Relaxed point defects in Ca5MgO6 (C2/m)

Each is one defect in a periodic cell, named by the atoms that it adds and removes. Nearby atoms may have rearranged, and its site needn't be the most stable one. Unless it was free, the lattice is the bulk crystal's, which may come from another functional.

One O vacancy (Ca30Mg6O35, charge +2), loosely relaxed in r2SCAN:
71
Lattice="-8.6562 -5.0009 0.0057 -8.6562 5.0009 0.0057 3.8328 0 -10.8677" pbc="T T T"
Ca -10.593 -1.647 -10.839
Ca -4.818 -1.644 -10.848
O -0.928 -1.599 -9.48
O 1.822 -0.006 -9.457
O -6.725 1.635 -9.502
O -0.919 1.573 -9.46
O -3.826 3.407 -9.463
O -3.828 -3.381 -9.428
O -6.655 -1.555 -9.391
O -9.719 0.012 -9.435
O -4.002 -0.02 -9.372
Mg -5.902 0.209 -8.331
Ca -5.842 -3.439 -8.225
Ca -2.772 -1.669 -8.225
Mg -0.005 -0.01 -8.174
Ca -2.891 1.667 -8.151
Ca -8.665 -1.67 -8.148
Mg -11.56 0.01 -8.146
Ca -8.665 1.669 -8.143
Ca -5.78 3.332 -8.146
O -7.529 -0.025 -6.88
O -4.864 1.516 -6.857
O -7.699 -3.37 -6.814
O -10.626 -1.593 -6.809
O -13.39 0.036 -6.84
O -1.879 -0.019 -6.839
O -10.662 1.622 -6.82
O -7.747 3.416 -6.842
Ca -12.508 -1.657 -5.429
Ca -0.96 -1.653 -5.427
Ca -9.622 0.002 -5.429
Ca 1.912 0.001 -5.43
Ca -6.724 1.64 -5.435
Ca -0.955 1.64 -5.438
Ca -6.836 -1.645 -5.337
Ca -3.777 0.082 -5.337
Ca -12.444 1.513 -5.312
O -5.74 -3.351 -4.105
O -2.889 -1.64 -4.101
O -5.806 -0.019 -4.073
O -8.623 -1.591 -4.031
O -11.615 -0.038 -3.992
O -0.105 0.002 -4.009
O -8.606 1.576 -4.039
O -2.838 1.605 -4.037
O -5.719 3.411 -4.037
Ca -7.692 -3.341 -2.701
Ca -10.569 -1.679 -2.694
Ca -4.81 -1.676 -2.722
Mg -13.46 -0.05 -2.658
Mg -7.719 0.013 -2.666
Mg -1.885 0.015 -2.671
Ca -10.559 1.667 -2.7
Ca -4.817 1.678 -2.71
Ca -7.69 3.326 -2.724
O -9.647 -3.407 -1.375
O -12.542 -1.611 -1.375
O -6.775 -1.59 -1.393
O -15.286 -0.007 -1.42
O -9.526 0.002 -1.402
O -3.749 0.003 -1.432
O -12.545 1.579 -1.406
O -6.772 1.581 -1.398
O -9.658 3.413 -1.403
Ca -2.884 -1.646 -0.022
Ca -11.554 -0.004 -0.015
Ca -5.751 0.004 -0.028
Ca -14.422 1.631 -0.016
Ca -2.892 1.642 -0.022
Ca -8.643 1.663 -0.015
Ca -8.633 4.991 -0.013

One O vacancy (Ca30Mg6O35, charge +1, atomic moments summing to 0.3 μB), relaxed in r2SCAN:
71
Lattice="-8.6562 -5.0009 0.0057 -8.6562 5.0009 0.0057 3.8328 0 -10.8677" pbc="T T T"
Ca -10.591 -1.652 -10.851
O -0.931 -1.593 -9.471
O 1.82 0.001 -9.451
O -6.711 1.612 -9.482
O -0.924 1.585 -9.465
O -3.82 3.405 -9.468
O -3.823 -3.392 -9.448
O -6.682 -1.573 -9.438
O -9.72 0.004 -9.442
O -3.977 -0.006 -9.417
Mg -5.868 0.15 -8.282
Ca -5.814 -3.391 -8.19
Ca -2.827 -1.67 -8.191
Mg -0.007 -0.005 -8.161
Ca -8.665 -1.67 -8.146
Mg -11.552 0.006 -8.141
Ca -8.674 1.671 -8.143
Ca -2.891 1.668 -8.149
Ca -5.777 3.341 -8.145
O -7.57 -0.008 -6.865
O -7.719 -3.388 -6.819
O -10.625 -1.597 -6.817
O -13.381 0.014 -6.84
O -1.858 -0.012 -6.844
O -10.642 1.603 -6.822
O -4.863 1.558 -6.845
O -7.744 3.41 -6.834
Ca -12.505 -1.66 -5.429
Ca -0.961 -1.652 -5.428
Ca -6.789 -1.649 -5.381
Ca -9.615 -0.004 -5.431
Ca -3.809 0.044 -5.377
Ca -6.731 1.647 -5.429
Ca -0.96 1.644 -5.436
Ca -6.738 4.999 -5.425
Ca -12.463 1.563 -5.35
O -5.736 -3.383 -4.062
O -2.861 -1.62 -4.063
O -8.614 -1.6 -4.037
O -11.62 -0.027 -3.999
O -5.831 -0.011 -4.048
O -0.1 -0.001 -4.012
O -8.611 1.584 -4.035
O -2.843 1.596 -4.042
O -5.723 3.406 -4.036
Ca -7.689 -3.338 -2.708
Ca -10.571 -1.677 -2.706
Ca -4.806 -1.674 -2.716
Mg -13.465 -0.032 -2.681
Mg -7.706 0.006 -2.689
Mg -1.898 0.004 -2.69
Ca -10.569 1.668 -2.703
Ca -4.812 1.668 -2.712
Ca -7.689 3.329 -2.721
O -9.655 -3.413 -1.388
O -12.544 -1.6 -1.388
O -6.772 -1.593 -1.393
O -15.287 -0.005 -1.411
O -9.519 0 -1.411
O -3.75 0.001 -1.419
O -12.544 1.588 -1.394
O -6.773 1.585 -1.399
O -9.656 3.41 -1.395
Ca -8.651 -1.649 0.006
Ca -2.883 -1.649 -0.011
Ca -17.297 -0.004 0.001
Ca -11.549 -0.003 -0.012
Ca -5.762 0.002 -0.012
Ca -14.424 1.643 -0.002
Ca -2.887 1.649 -0.011
Ca -8.645 1.661 -0.012

One Ca vacancy (Ca29Mg6O36, charge -2), loosely relaxed in r2SCAN:
71
Lattice="-8.6562 -5.0009 0.0057 -8.6562 5.0009 0.0057 3.8328 0 -10.8677" pbc="T T T"
Ca 1.009 -1.595 -10.855
Ca -1.943 0.003 -10.854
Ca 1.011 1.601 -10.855
O -6.701 -1.599 -9.472
O -0.957 -1.611 -9.484
O -3.959 0.002 -9.453
O -6.7 1.606 -9.473
O -0.954 1.615 -9.483
O -3.75 -3.342 -9.381
O -9.717 0.003 -9.443
O -3.752 3.35 -9.381
O 1.634 0.003 -9.301
Mg -11.631 0.004 -8.281
Ca -5.759 -3.377 -8.223
Ca -8.67 -1.682 -8.153
Mg -5.762 0.002 -8.153
Ca -8.668 1.686 -8.154
Ca -5.761 3.381 -8.219
Ca -2.887 -1.662 -8.14
Mg -0.022 0.001 -8.139
Ca -2.886 1.668 -8.144
O -13.384 0.002 -6.866
O -7.618 0.003 -6.858
O -7.737 -3.378 -6.79
O -10.589 -1.629 -6.778
O -4.867 -1.584 -6.835
O -1.814 0.003 -6.833
O -10.587 1.634 -6.779
O -4.865 1.59 -6.836
O -7.738 3.383 -6.79
Ca -12.514 -1.648 -5.456
Ca -12.511 1.652 -5.456
Ca -6.737 -4.999 -5.429
Ca -6.738 -1.654 -5.431
Ca -0.96 -1.647 -5.404
Ca -9.619 0.002 -5.442
Ca -3.854 0.002 -5.418
Ca -6.736 1.659 -5.429
Ca -0.959 1.654 -5.405
O -5.734 -3.378 -4.071
O -2.885 -1.629 -4.082
O -2.883 1.632 -4.08
O -5.735 3.382 -4.07
O -8.608 -1.584 -4.021
O -11.659 0.002 -4.027
O -5.855 0.003 -4.003
O -0.091 0.004 -3.994
O -8.607 1.589 -4.024
Ca -10.589 -1.661 -2.717
Ca -4.805 -1.68 -2.706
Mg -13.451 0.003 -2.722
Mg -7.71 0.004 -2.707
Ca -10.587 1.667 -2.719
Ca -4.803 1.686 -2.707
Ca -7.71 -3.377 -2.64
Mg -1.844 0.004 -2.579
Ca -7.716 3.384 -2.639
O -15.106 0.001 -1.558
O -9.722 -3.343 -1.48
O -9.724 3.347 -1.478
O -12.52 -1.61 -1.376
O -6.773 -1.601 -1.387
O -9.514 0.003 -1.406
O -3.757 0.003 -1.415
O -12.518 1.617 -1.376
O -6.773 1.606 -1.389
Ca -8.654 -1.727 0.003
Ca -14.484 -1.596 -0.003
Ca -11.531 0.003 -0.007
Ca -14.483 1.6 -0.005
Ca -8.651 1.731 0.005

One Ca vacancy (Ca29Mg6O36, charge -1, atomic moments summing to 0.9 μB), relaxed in r2SCAN:
71
Lattice="-8.6562 -5.0009 0.0057 -8.6562 5.0009 0.0057 3.8328 0 -10.8677" pbc="T T T"
Ca -1.943 0.001 -10.861
Ca -4.818 1.71 -10.861
Ca 0.988 -1.596 -10.845
Ca 0.988 1.606 -10.844
O -6.695 -1.603 -9.473
O -0.965 -1.615 -9.481
O -3.956 0.002 -9.451
O -6.697 1.611 -9.477
O -0.965 1.616 -9.478
O -3.75 -3.365 -9.376
O -9.72 0.003 -9.443
O -3.748 3.363 -9.387
O 1.626 0.005 -9.302
Mg -11.606 -0.007 -8.25
Ca -5.783 -3.375 -8.202
Ca -8.665 -1.677 -8.152
Ca -8.664 1.683 -8.15
Ca -5.776 3.376 -8.208
Ca -2.883 -1.652 -8.134
Mg -5.765 0.003 -8.15
Mg -0.022 -0.004 -8.126
Ca -2.89 1.663 -8.131
O -13.378 0.001 -6.871
O -7.616 0.002 -6.858
O -7.745 -3.381 -6.789
O -10.593 -1.626 -6.784
O -4.861 -1.589 -6.842
O -1.818 0.002 -6.839
O -10.599 1.633 -6.786
O -4.863 1.593 -6.837
O -7.74 3.388 -6.79
Ca -3.864 -3.346 -5.462
Ca -12.516 -1.653 -5.458
Ca -6.736 -4.997 -5.43
Ca -9.614 -3.343 -5.395
Ca -6.735 -1.651 -5.429
Ca -0.955 -1.65 -5.404
Ca -9.61 0.002 -5.445
Ca -3.862 0.002 -5.415
Ca -6.738 1.655 -5.431
O -5.733 -3.382 -4.068
O -2.876 -1.628 -4.074
O -2.88 1.63 -4.074
O -5.73 3.387 -4.071
O -8.609 -1.587 -4.022
O -11.655 0.004 -4.022
O -5.856 0.003 -4.003
O -0.094 0.003 -3.99
O -8.612 1.595 -4.018
Ca -7.698 -3.371 -2.651
Ca -10.583 -1.657 -2.729
Ca -4.809 -1.677 -2.708
Mg -13.45 0.008 -2.734
Mg -7.707 0.003 -2.711
Ca -10.59 1.658 -2.726
Ca -4.809 1.682 -2.708
Ca -7.692 3.379 -2.656
Mg -1.867 0.014 -2.612
O -15.099 -0.001 -1.558
O -9.726 -3.358 -1.472
O -9.724 3.371 -1.483
O -12.509 -1.612 -1.381
O -6.777 -1.606 -1.383
O -9.517 0.004 -1.409
O -3.753 0.004 -1.417
O -12.508 1.62 -1.378
O -6.778 1.608 -1.386
Ca -8.656 -1.705 0
Ca -14.462 -1.6 -0.014
Ca -11.528 0.003 0
Ca -14.462 1.602 -0.016

One Mg vacancy (Ca30Mg5O36, charge -2), loosely relaxed in r2SCAN:
71
Lattice="-8.6562 -5.0009 0.0057 -8.6562 5.0009 0.0057 3.8328 0 -10.8677" pbc="T T T"
Ca 3.818 0 -10.852
Ca -10.592 -1.655 -10.847
Ca -4.826 -1.612 -10.809
Ca -7.677 0.001 -10.814
Ca -4.826 1.615 -10.809
Ca -10.592 1.656 -10.846
O -6.812 -1.785 -9.646
O -3.716 0 -9.604
O -6.812 1.785 -9.645
O -3.821 -3.398 -9.467
O -0.935 -1.596 -9.466
O -0.935 1.597 -9.465
O -3.821 3.399 -9.467
O -9.719 0.001 -9.444
O 1.819 0.001 -9.439
Mg -0.01 0.001 -8.176
Ca -5.78 -3.278 -8.144
Ca -8.626 -1.644 -8.149
Ca -2.936 -1.645 -8.141
Mg -11.551 0 -8.117
Ca -8.625 1.647 -8.149
Ca -2.935 1.646 -8.142
Ca -5.782 3.279 -8.146
O -13.38 0 -6.852
O -7.741 -3.399 -6.825
O -10.627 -1.595 -6.825
O -1.841 0.001 -6.848
O -10.627 1.596 -6.826
O -7.74 3.4 -6.824
O -7.845 0.001 -6.687
O -4.749 -1.783 -6.646
O -4.75 1.786 -6.646
Ca -6.736 -1.614 -5.483
Ca -3.883 0.001 -5.479
Ca -6.736 1.614 -5.483
Ca -0.969 -1.655 -5.446
Ca -12.49 -1.612 -5.393
Ca -15.378 0.001 -5.441
Ca -9.658 0.001 -5.39
Ca -12.49 1.613 -5.392
Ca -0.97 1.656 -5.445
O -5.744 -3.432 -4.015
O -8.625 -1.607 -4.008
O -2.823 -1.589 -4.022
O -5.872 0.001 -4.023
O -0.077 0.001 -4.043
O -8.624 1.608 -4.007
O -2.823 1.591 -4.021
O -5.743 3.435 -4.013
O -11.629 0 -3.93
Ca -7.697 -3.331 -2.711
Ca -10.576 -1.681 -2.675
Ca -4.819 -1.68 -2.747
Mg -13.466 0 -2.681
Mg -7.696 0 -2.712
Mg -1.927 0 -2.744
Ca -10.575 1.681 -2.677
Ca -4.818 1.681 -2.748
Ca -7.698 3.333 -2.713
O -3.764 0.001 -1.495
O -9.651 -3.433 -1.409
O -12.572 -1.589 -1.403
O -6.77 -1.607 -1.416
O -15.316 0 -1.381
O -9.521 0.001 -1.402
O -12.571 1.59 -1.403
O -6.77 1.608 -1.417
O -9.651 3.434 -1.409
Ca -2.904 -1.612 -0.031
Ca -5.735 0.001 -0.035
Ca -2.905 1.613 -0.031

One Mg vacancy (Ca30Mg5O36, charge -1, atomic moments summing to 0.9 μB), loosely relaxed in r2SCAN:
71
Lattice="-8.6562 -5.0009 0.0057 -8.6562 5.0009 0.0057 3.8328 0 -10.8677" pbc="T T T"
Ca 3.825 0 -10.859
Ca -10.594 1.654 -10.851
Ca -10.595 -1.653 -10.849
Ca -4.81 -1.62 -10.828
Ca -7.692 0.008 -10.831
Ca -4.818 1.622 -10.819
O -6.808 -1.777 -9.64
O -3.717 -0.004 -9.6
O -6.815 1.783 -9.639
O -3.823 -3.397 -9.467
O -0.931 -1.592 -9.469
O -0.927 1.595 -9.468
O -3.825 3.396 -9.465
O -9.717 0.002 -9.443
O 1.816 0.004 -9.443
Mg -0.009 0.002 -8.175
Ca -2.918 1.648 -8.152
Ca -5.787 3.294 -8.151
Ca -5.775 -3.295 -8.141
Ca -2.922 -1.651 -8.144
Ca -8.643 -1.647 -8.142
Mg -11.553 -0.002 -8.118
Ca -8.637 1.654 -8.145
O -7.738 -3.395 -6.828
O -10.634 -1.595 -6.824
O -13.377 -0.004 -6.848
O -1.843 0.002 -6.849
O -10.631 1.592 -6.823
O -7.737 3.4 -6.823
O -4.747 -1.781 -6.655
O -7.845 0.004 -6.691
O -4.752 1.778 -6.65
Ca -6.743 -1.624 -5.473
Ca -3.869 -0.009 -5.46
Ca -6.751 1.621 -5.465
Ca -6.729 -4.996 -5.438
Ca -0.969 -1.653 -5.442
Ca -12.485 -1.606 -5.383
Ca -9.66 -0.004 -5.379
Ca -12.493 1.611 -5.382
Ca -0.965 1.656 -5.441
O -5.739 -3.428 -4.014
O -8.622 -1.603 -4.005
O -2.827 -1.589 -4.018
O -5.868 0.001 -4.028
O -0.082 0.001 -4.041
O -8.626 1.604 -4.007
O -2.829 1.589 -4.023
O -5.739 3.427 -4.02
O -11.634 -0.002 -3.933
Ca -7.696 -3.337 -2.713
Ca -10.572 -1.682 -2.68
Ca -4.822 -1.683 -2.745
Mg -13.471 0.001 -2.677
Mg -7.697 0.002 -2.711
Mg -1.923 -0.001 -2.747
Ca -10.571 1.685 -2.678
Ca -4.823 1.684 -2.747
Ca -7.699 3.337 -2.711
O -3.761 0.006 -1.492
O -9.656 -3.425 -1.404
O -12.565 -1.59 -1.401
O -6.768 -1.603 -1.418
O -15.313 -0.001 -1.383
O -9.527 0 -1.397
O -12.567 1.59 -1.406
O -6.771 1.605 -1.417
O -9.655 3.43 -1.408
Ca -2.903 -1.608 -0.043
Ca -5.734 0.004 -0.045
Ca -2.908 1.608 -0.039

One interstitial O atom (Ca30Mg6O37, charge -2), relaxed in r2SCAN:
73
Lattice="-8.6562 -5.0009 0.0057 -8.6562 5.0009 0.0057 3.8328 0 -10.8677" pbc="T T T"
Ca -4.804 1.682 -10.859
Ca -7.705 -0.015 -10.849
Ca 0.897 1.538 -10.682
O 2.195 -0.276 -9.755
O -1.349 1.766 -9.843
O -3.803 -3.391 -9.492
O -0.942 -1.616 -9.463
O -6.636 -1.485 -9.456
O -9.722 0.031 -9.46
O -3.962 -0.01 -9.456
O -6.695 1.574 -9.457
O -3.783 3.454 -9.457
O 0.671 1.234 -8.536
Ca -2.964 -1.699 -8.16
Mg -11.566 -0.01 -8.192
Mg -5.781 -0.011 -8.184
Ca -8.657 1.602 -8.151
Ca -2.869 1.686 -8.212
Ca -5.75 3.341 -8.188
Ca -5.906 -3.384 -8.124
Ca -8.642 -1.774 -8.124
Mg -0.178 -0.318 -8.051
O -10.625 -1.612 -6.815
O -4.83 -1.574 -6.806
O -13.385 -0.009 -6.829
O -7.598 0.036 -6.828
O -1.848 -0.037 -6.847
O -10.631 1.595 -6.832
O -4.837 1.602 -6.828
O -7.769 3.389 -6.82
O -7.606 -3.17 -6.189
Ca -3.87 -3.346 -5.451
Ca -6.721 -4.966 -5.394
Ca -9.61 -3.333 -5.404
Ca -0.987 -1.67 -5.403
Ca -12.498 -1.648 -5.433
Ca -9.61 -0.011 -5.444
Ca -3.829 0.028 -5.432
Ca -6.714 1.683 -5.435
Ca -6.669 -1.514 -5.343
O -2.865 -1.601 -4.053
O -8.629 1.626 -4.083
O -11.608 0.005 -4.043
O -0.141 -0.016 -3.993
O -5.798 0.085 -3.97
O -2.848 1.615 -4.019
O -5.717 3.398 -4.048
O -5.63 -3.415 -3.949
O -8.619 -1.458 -3.928
Ca -7.693 -3.288 -2.784
Ca -7.692 3.338 -2.755
Ca -10.593 -1.655 -2.68
Ca -4.786 -1.648 -2.705
Mg -7.728 0.041 -2.697
Mg -1.904 0.02 -2.681
Mg -13.451 0.052 -2.71
Ca -10.578 1.66 -2.727
Ca -4.786 1.702 -2.666
O -15.279 0.064 -1.51
O -6.855 1.577 -1.502
O -9.633 3.376 -1.482
O -9.658 -3.385 -1.421
O -6.782 -1.608 -1.412
O -12.553 -1.512 -1.437
O -9.543 0.029 -1.388
O -3.745 -0.017 -1.414
O -12.521 1.607 -1.387
Ca -14.456 -1.549 -0.069
Ca -17.236 0.014 -0.08
Ca -5.763 -3.322 -0.02
Ca -8.681 -1.669 -0.002
Ca -5.821 0.01 -0.045
Ca -11.489 3.321 -0.026

One interstitial O atom (Ca30Mg6O37, charge -1, atomic moments summing to 0.9 μB), loosely relaxed in r2SCAN:
73
Lattice="-8.6562 -5.0009 0.0057 -8.6562 5.0009 0.0057 3.8328 0 -10.8677" pbc="T T T"
Ca 0.9 1.599 -10.719
O -1.209 1.755 -9.872
O 2.018 -0.142 -9.599
O -3.842 -3.408 -9.477
O -0.944 -1.629 -9.483
O -6.681 -1.534 -9.465
O -3.938 -0.009 -9.461
O -9.732 0.055 -9.488
O -6.695 1.588 -9.466
O -3.806 3.429 -9.474
Ca -2.972 -1.716 -8.163
Ca -8.684 -1.525 -8.161
Mg -11.606 0.023 -8.18
Mg -5.74 0 -8.162
O 0.291 1.374 -8.194
Ca -8.661 1.623 -8.156
Ca -2.796 1.674 -8.219
Ca -5.736 3.313 -8.165
Ca -5.964 -3.368 -8.11
Mg -0.166 -0.428 -8.068
O -1.857 -0.097 -6.854
O -13.378 -0.011 -6.853
O -10.608 -1.596 -6.828
O -4.847 -1.568 -6.836
O -7.592 0.051 -6.83
O -10.635 1.582 -6.841
O -4.809 1.594 -6.84
O -7.753 3.374 -6.821
O -7.441 -3.23 -6.315
Ca -0.886 1.637 -5.52
Ca -12.471 -1.658 -5.442
Ca -15.325 -0.029 -5.355
Ca -9.623 0.002 -5.424
Ca -3.806 0.012 -5.442
Ca -12.534 1.648 -5.445
Ca -6.697 1.669 -5.426
Ca -9.641 3.318 -5.387
Ca -6.656 -1.507 -5.339
O -8.617 1.612 -4.064
O -2.804 1.602 -4.056
O -2.857 -1.609 -4.046
O -8.6 -1.507 -3.99
O -11.6 0.008 -4.04
O -0.098 -0.011 -4.028
O -5.785 0.076 -3.973
O -5.693 3.376 -4.029
O -5.648 -3.427 -3.946
Ca -7.702 -3.302 -2.761
Ca -10.574 -1.674 -2.713
Ca -4.782 -1.655 -2.709
Mg -13.437 0.036 -2.72
Mg -7.716 0.033 -2.702
Mg -1.902 0.041 -2.709
Ca -10.578 1.67 -2.72
Ca -4.767 1.696 -2.677
Ca -7.697 3.335 -2.737
O -15.31 0.054 -1.487
O -6.831 1.58 -1.481
O -9.676 -3.393 -1.401
O -6.787 -1.605 -1.417
O -12.537 -1.518 -1.433
O -9.535 0.014 -1.41
O -3.728 -0.003 -1.415
O -12.524 1.615 -1.38
O -9.636 3.39 -1.431
Ca -14.468 -1.55 -0.088
Ca -5.812 -0.003 -0.068
Ca -8.642 -4.985 -0.036
Ca -5.79 -3.333 -0.03
Ca -8.68 -1.666 -0.003
Ca -11.519 0.007 -0.019
Ca -8.634 1.653 0.003
Ca -11.503 3.337 -0.025

One interstitial Ca atom (Ca31Mg6O36, charge +2), relaxed in r2SCAN:
73
Lattice="-8.6562 -5.0009 0.0057 -8.6562 5.0009 0.0057 3.8328 0 -10.8677" pbc="T T T"
Ca -7.722 -0.001 -10.854
O -0.978 -1.859 -9.627
O -0.977 1.86 -9.625
O -3.875 -3.446 -9.479
O -3.644 -0.002 -9.52
O -3.875 3.446 -9.478
O -6.668 -1.561 -9.429
O -9.76 0.001 -9.434
O -6.668 1.562 -9.43
O 1.699 0.001 -9.343
Ca -1.501 0.001 -8.875
Ca -8.689 -1.633 -8.152
Mg -11.555 0 -8.168
Ca -8.688 1.634 -8.153
Ca -5.766 -3.292 -8.141
Ca -3.076 -1.905 -8.092
Mg -5.918 0.001 -8.063
Ca -3.075 1.906 -8.089
Ca -5.768 3.292 -8.142
Mg 0.672 0.001 -7.676
O -10.658 -1.579 -6.824
O -4.893 -1.581 -6.821
O -13.434 0 -6.828
O -7.63 0.001 -6.832
O -1.838 0.001 -6.787
O -10.659 1.58 -6.825
O -4.894 1.581 -6.822
O -7.687 -3.372 -6.734
O -7.686 3.373 -6.734
Ca -9.642 -3.326 -5.382
Ca -12.521 -1.628 -5.383
Ca -6.746 -1.637 -5.391
Ca -9.651 0.001 -5.431
Ca -3.866 0.001 -5.411
Ca -12.52 1.628 -5.383
Ca -6.745 1.638 -5.389
Ca -9.642 3.326 -5.384
Ca -15.323 0.001 -5.242
O -5.727 -3.396 -4.009
O -8.649 -1.578 -4.045
O -2.857 -1.604 -4.042
O -11.649 0 -4.006
O -5.863 -0.001 -3.996
O -0.121 -0.001 -4.025
O -8.648 1.578 -4.045
O -2.857 1.605 -4.042
O -5.727 3.395 -4.009
Ca -4.794 -1.714 -2.759
Mg -7.791 -0.001 -2.821
Ca -4.793 1.714 -2.759
Ca -7.739 -3.336 -2.722
Ca -10.594 -1.656 -2.701
Mg -13.441 0.001 -2.67
Mg -1.948 -0.001 -2.723
Ca -10.593 1.656 -2.703
Ca -7.74 3.334 -2.72
O -6.835 -1.633 -1.489
O -6.832 1.633 -1.488
O -9.681 -3.391 -1.374
O -12.556 -1.57 -1.406
O -15.356 0 -1.446
O -9.535 0.001 -1.398
O -3.752 0.001 -1.431
O -12.555 1.571 -1.405
O -9.682 3.39 -1.374
Ca -5.85 -0.003 -0.489
Ca -14.467 -1.6 -0.051
Ca -14.468 1.599 -0.05
Ca -11.557 -3.31 -0.017
Ca -8.653 -1.64 -0.015
Ca -0.036 -0.001 -0.038
Ca -8.651 1.64 -0.014
Ca -11.557 3.311 -0.018

One interstitial Ca atom (Ca31Mg6O36, charge +1, atomic moments summing to 0.5 μB), loosely relaxed in r2SCAN:
73
Lattice="-8.6562 -5.0009 0.0057 -8.6562 5.0009 0.0057 3.8328 0 -10.8677" pbc="T T T"
Ca -7.726 -0.001 -10.854
O -1.025 -1.836 -9.695
O -1.046 1.831 -9.714
O -3.851 -3.433 -9.489
O -3.773 -0.001 -9.489
O -3.853 3.437 -9.488
O -6.684 -1.576 -9.438
O -9.749 -0.002 -9.44
O 1.917 -0.001 -9.417
O -6.684 1.573 -9.439
Ca -1.425 0 -8.754
Ca -8.695 -1.678 -8.17
Mg -11.543 -0.001 -8.176
Ca -8.693 1.664 -8.168
Ca -5.709 -3.266 -8.145
Ca -3.102 -1.842 -8.088
Mg -5.907 -0.001 -8.084
Ca -3.106 1.844 -8.091
Ca -5.717 3.269 -8.147
Mg 0.898 0.014 -7.715
O -7.644 -0.001 -6.85
O -10.653 -1.603 -6.844
O -4.916 -1.583 -6.805
O -13.405 -0.002 -6.832
O -10.654 1.599 -6.843
O -4.919 1.584 -6.806
O -7.559 -3.361 -6.673
O -2.147 -0.01 -6.715
O -7.586 3.369 -6.692
Ca -9.65 -0.002 -5.451
Ca -12.514 -1.643 -5.386
Ca -6.757 -1.632 -5.385
Ca -1.005 -1.631 -5.441
Ca -3.93 0.001 -5.368
Ca -12.516 1.642 -5.385
Ca -6.76 1.638 -5.388
Ca -1.001 1.625 -5.446
Ca -15.304 0.001 -5.221
O -8.665 -1.585 -4.057
O -8.666 1.586 -4.06
O -5.704 -3.397 -3.978
O -2.866 -1.608 -4.022
O -11.64 0 -4.025
O -5.898 0.002 -3.962
O -0.128 -0.001 -4.034
O -2.863 1.608 -4.026
O -5.706 3.394 -3.984
Mg -7.775 0 -2.799
Ca -7.748 -3.327 -2.734
Ca -10.595 -1.661 -2.714
Ca -4.804 -1.705 -2.726
Mg -13.44 0.003 -2.675
Mg -1.955 0.001 -2.726
Ca -10.596 1.66 -2.714
Ca -4.803 1.707 -2.727
Ca -7.749 3.328 -2.734
O -6.849 -1.618 -1.483
O -15.359 0.002 -1.472
O -6.851 1.619 -1.486
O -9.684 -3.393 -1.387
O -12.55 -1.561 -1.408
O -9.544 0 -1.407
O -3.758 0 -1.418
O -12.55 1.564 -1.405
O -9.682 3.391 -1.387
Ca -5.863 0.003 -0.387
Ca -14.478 -1.594 -0.064
Ca -14.475 1.598 -0.059
Ca -8.665 -1.639 -0.019
Ca -0.03 0.001 -0.036
Ca -8.665 1.639 -0.02
Ca -2.899 1.678 -0.012
Ca -11.55 3.323 -0.008

One interstitial Mg atom (Ca30Mg7O36, charge +2), loosely relaxed in r2SCAN:
73
Lattice="-8.6562 -5.0009 0.0057 -8.6562 5.0009 0.0057 3.8328 0 -10.8677" pbc="T T T"
Ca -7.709 0 -10.851
O -3.851 -3.439 -9.475
O -1.004 -1.617 -9.523
O -3.618 -0.002 -9.498
O -1.007 1.618 -9.521
O -3.851 3.44 -9.475
O -6.682 -1.569 -9.431
O -9.738 0.002 -9.427
O 1.792 0.001 -9.375
O -6.683 1.569 -9.432
Mg -1.746 -0.001 -8.887
Mg -11.56 0.001 -8.15
Ca -5.779 -3.316 -8.139
Ca -3.081 -1.911 -8.063
Ca -8.691 -1.669 -8.15
Mg -5.928 0.002 -8.059
Ca -8.69 1.671 -8.148
Ca -3.08 1.913 -8.062
Ca -5.78 3.314 -8.141
Mg 0.475 -0.002 -7.847
O -1.794 0 -6.977
O -7.698 -3.407 -6.783
O -10.645 -1.575 -6.819
O -4.906 -1.581 -6.813
O -13.393 -0.001 -6.838
O -7.648 0 -6.845
O -10.646 1.576 -6.819
O -4.907 1.58 -6.812
O -7.696 3.406 -6.781
Ca -0.98 -1.656 -5.428
Ca -12.519 -1.612 -5.375
Ca -6.759 -1.646 -5.403
Ca -9.647 0.001 -5.426
Ca -3.881 -0.001 -5.426
Ca -12.52 1.613 -5.375
Ca -6.76 1.646 -5.401
Ca -0.98 1.657 -5.425
Ca -15.349 0.001 -5.316
O -2.855 -1.603 -4.069
O -2.856 1.603 -4.07
O -5.735 -3.405 -4.016
O -8.65 -1.59 -4.047
O -11.651 0 -3.975
O -5.865 0 -4.005
O -0.123 0 -4.036
O -8.65 1.59 -4.048
O -5.735 3.404 -4.017
Ca -4.793 -1.714 -2.766
Mg -7.779 0 -2.807
Ca -4.792 1.714 -2.764
Ca -7.732 -3.341 -2.716
Ca -10.585 -1.67 -2.694
Mg -13.469 0 -2.656
Mg -1.943 -0.001 -2.733
Ca -10.585 1.67 -2.694
Ca -7.733 3.341 -2.716
O -6.812 -1.637 -1.468
O -3.73 0.001 -1.466
O -6.811 1.638 -1.467
O -9.677 -3.392 -1.367
O -12.551 -1.6 -1.37
O -15.322 0 -1.415
O -9.522 0 -1.4
O -12.551 1.601 -1.369
O -9.676 3.392 -1.366
Ca -5.791 -0.001 -0.458
Ca -14.448 -1.628 -0.014
Ca -8.646 -1.637 0
Ca -2.897 -1.648 -0.002
Ca -0.024 0 -0.019
Ca -14.45 1.628 -0.013
Ca -8.645 1.637 0.001
Ca -2.899 1.649 0
